Relaxed structures: Cs2InF5

In Cs2InF5, one Cs atom in 8 was replaced by Rb or Sr. All runs used one cell of 32 atoms, in which the atoms and the lattice relaxed.

Cs2InF5 (P4/mmm), relaxed in r2SCAN (our DFT code):
{"group": "P4/mmm", "cell": {"a": 6.664, "c": 4.247}, "sites": [["Cs", "2e", 0, 0.5, 0.5], ["F", "1b", 0, 0, 0.5], ["F", "4j", 0.218, 0.218, 0], ["In", "1a", 0, 0, 0]]}

Cs2InF5 (P4/mmm), relaxed in r2SCAN+D4 (our DFT code):
{"group": "P4/mmm", "cell": {"a": 6.628, "c": 4.243}, "sites": [["Cs", "2e", 0, 0.5, 0.5], ["F", "1b", 0, 0, 0.5], ["F", "4j", 0.2191, 0.2191, 0], ["In", "1a", 0, 0, 0]]}

Cs2InF5 (P4/mmm), relaxed in B3LYP (our DFT code):
{"group": "P4/mmm", "cell": {"a": 6.866, "c": 4.293}, "sites": [["Cs", "2e", 0, 0.5, 0.5], ["F", "1b", 0, 0, 0.5], ["F", "4j", 0.213, 0.213, 0], ["In", "1a", 0, 0, 0]]}

Cs2InF5 (P4/mmm), relaxed in LDA (SIESTA):
{"group": "P4/mmm", "cell": {"a": 6.201, "c": 4.186}, "sites": [["Cs", "2e", 0, 0.5, 0.5], ["F", "1b", 0, 0, 0.5], ["F", "4j", 0.2331, 0.2331, 0], ["In", "1a", 0, 0, 0]]}

Rb substituting for Cs in Cs2InF5 (P4/mmm), 1 in 8, relaxed in r2SCAN (our DFT code):
{"group": "Fmmm", "cell": {"a": 13.165, "b": 13.341, "c": 16.959}, "sites": [["Cs", "4a", 0, 0, 0], ["Cs", "8e", 0.25, 0.25, 0], ["Cs", "8f", 0.25, 0.25, 0.25], ["Cs", "8i", 0, 0, 0.25], ["F", "8d", 0.25, 0, 0.25], ["F", "8g", 0.249, 0, 0.5], ["F", "32p", 0.1368, 0.1081, 0.3769], ["F", "32p", 0.1421, 0.1092, 0.1252], ["In", "16n", 0.2478, 0, 0.3753], ["Rb", "4b", 0, 0, 0.5]]}

Rb substituting for Cs in Cs2InF5 (P4/mmm), 1 in 8, relaxed in PBEsol (our DFT code):
{"group": "Fmmm", "cell": {"a": 13.094, "b": 13.239, "c": 16.97}, "sites": [["Cs", "4a", 0, 0, 0], ["Cs", "8e", 0.25, 0.25, 0], ["Cs", "8f", 0.25, 0.25, 0.25], ["Cs", "8i", 0, 0, 0.2504], ["F", "8d", 0.25, 0, 0.25], ["F", "8g", 0.2498, 0, 0.5], ["F", "32p", 0.1365, 0.1092, 0.3767], ["F", "32p", 0.1409, 0.1103, 0.1253], ["In", "16n", 0.2483, 0, 0.3752], ["Rb", "4b", 0, 0, 0.5]]}

Rb substituting for Cs in Cs2InF5 (P4/mmm), 1 in 8, relaxed in r2SCAN+D4 (our DFT code):
{"group": "Fmmm", "cell": {"a": 13.09, "b": 13.268, "c": 16.943}, "sites": [["Cs", "4a", 0, 0, 0], ["Cs", "8e", 0.25, 0.25, 0], ["Cs", "8f", 0.25, 0.25, 0.25], ["Cs", "8i", 0, 0, 0.25], ["F", "8d", 0.25, 0, 0.25], ["F", "8g", 0.2491, 0, 0.5], ["F", "32p", 0.1362, 0.1087, 0.377], ["F", "32p", 0.1416, 0.1098, 0.1253], ["In", "16n", 0.2478, 0, 0.3753], ["Rb", "4b", 0, 0, 0.5]]}

Rb substituting for Cs in Cs2InF5 (P4/mmm), 1 in 8, relaxed in B3LYP (our DFT code):
{"group": "Fmmm", "cell": {"a": 13.574, "b": 13.749, "c": 17.143}, "sites": [["Cs", "4a", 0, 0, 0], ["Cs", "8e", 0.25, 0.25, 0], ["Cs", "8f", 0.25, 0.25, 0.25], ["Cs", "8i", 0, 0, 0.2506], ["F", "8d", 0.25, 0, 0.25], ["F", "8g", 0.2489, 0, 0.5], ["F", "32p", 0.1395, 0.1056, 0.3765], ["F", "32p", 0.1448, 0.1068, 0.125], ["In", "16n", 0.2479, 0, 0.3753], ["Rb", "4b", 0, 0, 0.5]]}

Rb substituting for Cs in Cs2InF5 (P4/mmm), 1 in 8, relaxed in HSE06 (our DFT code):
{"group": "Fmmm", "cell": {"a": 13.398, "b": 13.564, "c": 17.01}, "sites": [["Cs", "4a", 0, 0, 0], ["Cs", "8e", 0.25, 0.25, 0], ["Cs", "8f", 0.25, 0.25, 0.25], ["Cs", "8i", 0, 0, 0.2504], ["F", "8d", 0.25, 0, 0.25], ["F", "8g", 0.249, 0, 0.5], ["F", "32p", 0.139, 0.1063, 0.3765], ["F", "32p", 0.144, 0.1074, 0.1251], ["In", "16n", 0.248, 0, 0.3753], ["Rb", "4b", 0, 0, 0.5]]}

Rb substituting for Cs in Cs2InF5 (P4/mmm), 1 in 8, relaxed in LDA (SIESTA):
{"group": "Fmmm", "cell": {"a": 12.252, "b": 12.412, "c": 16.724}, "sites": [["Cs", "4a", 0, 0, 0], ["Cs", "8e", 0.25, 0.25, 0], ["Cs", "8f", 0.25, 0.25, 0.25], ["Cs", "8i", 0, 0, 0.2492], ["F", "8d", 0.25, 0, 0.25], ["F", "8g", 0.2455, 0, 0.5], ["F", "32p", 0.1288, 0.116, 0.3766], ["F", "32p", 0.1349, 0.1165, 0.1248], ["In", "16n", 0.247, 0, 0.3753], ["Rb", "4b", 0, 0, 0.5]]}

Sr substituting for Cs in Cs2InF5 (P4/mmm), 1 in 8, relaxed in r2SCAN (our DFT code):
{"group": "Fmmm", "cell": {"a": 12.84, "b": 13.551, "c": 16.907}, "sites": [["Cs", "4a", 0, 0, 0], ["Cs", "8e", 0.25, 0.25, 0], ["Cs", "8f", 0.25, 0.25, 0.25], ["Cs", "8i", 0, 0, 0.2474], ["F", "8d", 0.25, 0, 0.25], ["F", "8g", 0.2275, 0, 0], ["F", "32p", 0.1198, 0.0989, 0.4004], ["F", "32p", 0.1476, 0.1129, 0.1305], ["In", "16n", 0.2427, 0, 0.3774], ["Sr", "4b", 0, 0, 0.5]]}

Sr substituting for Cs in Cs2InF5 (P4/mmm), 1 in 8, relaxed in PBEsol (our DFT code):
{"group": "Fmmm", "cell": {"a": 12.785, "b": 13.449, "c": 16.894}, "sites": [["Cs", "4a", 0, 0, 0], ["Cs", "8e", 0.25, 0.25, 0], ["Cs", "8f", 0.25, 0.25, 0.25], ["Cs", "8i", 0, 0, 0.2469], ["F", "8d", 0.25, 0, 0.25], ["F", "8g", 0.2233, 0, 0], ["F", "32p", 0.1193, 0.0996, 0.4016], ["F", "32p", 0.147, 0.1144, 0.1315], ["In", "16n", 0.2429, 0, 0.3776], ["Sr", "4b", 0, 0, 0.5]]}

Sr substituting for Cs in Cs2InF5 (P4/mmm), 1 in 8, relaxed in r2SCAN+D4 (our DFT code):
{"group": "Fmmm", "cell": {"a": 12.788, "b": 13.47, "c": 16.888}, "sites": [["Cs", "4a", 0, 0, 0], ["Cs", "8e", 0.25, 0.25, 0], ["Cs", "8f", 0.25, 0.25, 0.25], ["Cs", "8i", 0, 0, 0.2474], ["F", "8d", 0.25, 0, 0.25], ["F", "8g", 0.2279, 0, 0], ["F", "32p", 0.1195, 0.0995, 0.4003], ["F", "32p", 0.1469, 0.1133, 0.1304], ["In", "16n", 0.2428, 0, 0.3773], ["Sr", "4b", 0, 0, 0.5]]}

Sr substituting for Cs in Cs2InF5 (P4/mmm), 1 in 8, relaxed in HSE06 (our DFT code):
{"group": "Fmmm", "cell": {"a": 12.993, "b": 13.817, "c": 16.956}, "sites": [["Cs", "4a", 0, 0, 0], ["Cs", "8e", 0.25, 0.25, 0], ["Cs", "8f", 0.25, 0.25, 0.25], ["Cs", "8i", 0, 0, 0.2467], ["F", "8d", 0.25, 0, 0.25], ["F", "8g", 0.2249, 0, 0], ["F", "32p", 0.1214, 0.0965, 0.4012], ["F", "32p", 0.1501, 0.1113, 0.1309], ["In", "16n", 0.2428, 0, 0.3777], ["Sr", "4b", 0, 0, 0.5]]}

Sr substituting for Cs in Cs2InF5 (P4/mmm), 1 in 8, relaxed in LDA (SIESTA):
{"group": "Fmmm", "cell": {"a": 12.223, "b": 12.578, "c": 16.662}, "sites": [["Cs", "4a", 0, 0, 0], ["Cs", "8e", 0.25, 0.25, 0], ["Cs", "8f", 0.25, 0.25, 0.25], ["Cs", "8i", 0, 0, 0.2467], ["F", "8d", 0.25, 0, 0.25], ["F", "8g", 0.2272, 0, 0], ["F", "32p", 0.1147, 0.1063, 0.4002], ["F", "32p", 0.1403, 0.1195, 0.1308], ["In", "16n", 0.2426, 0, 0.3769], ["Sr", "4b", 0, 0, 0.5]]}
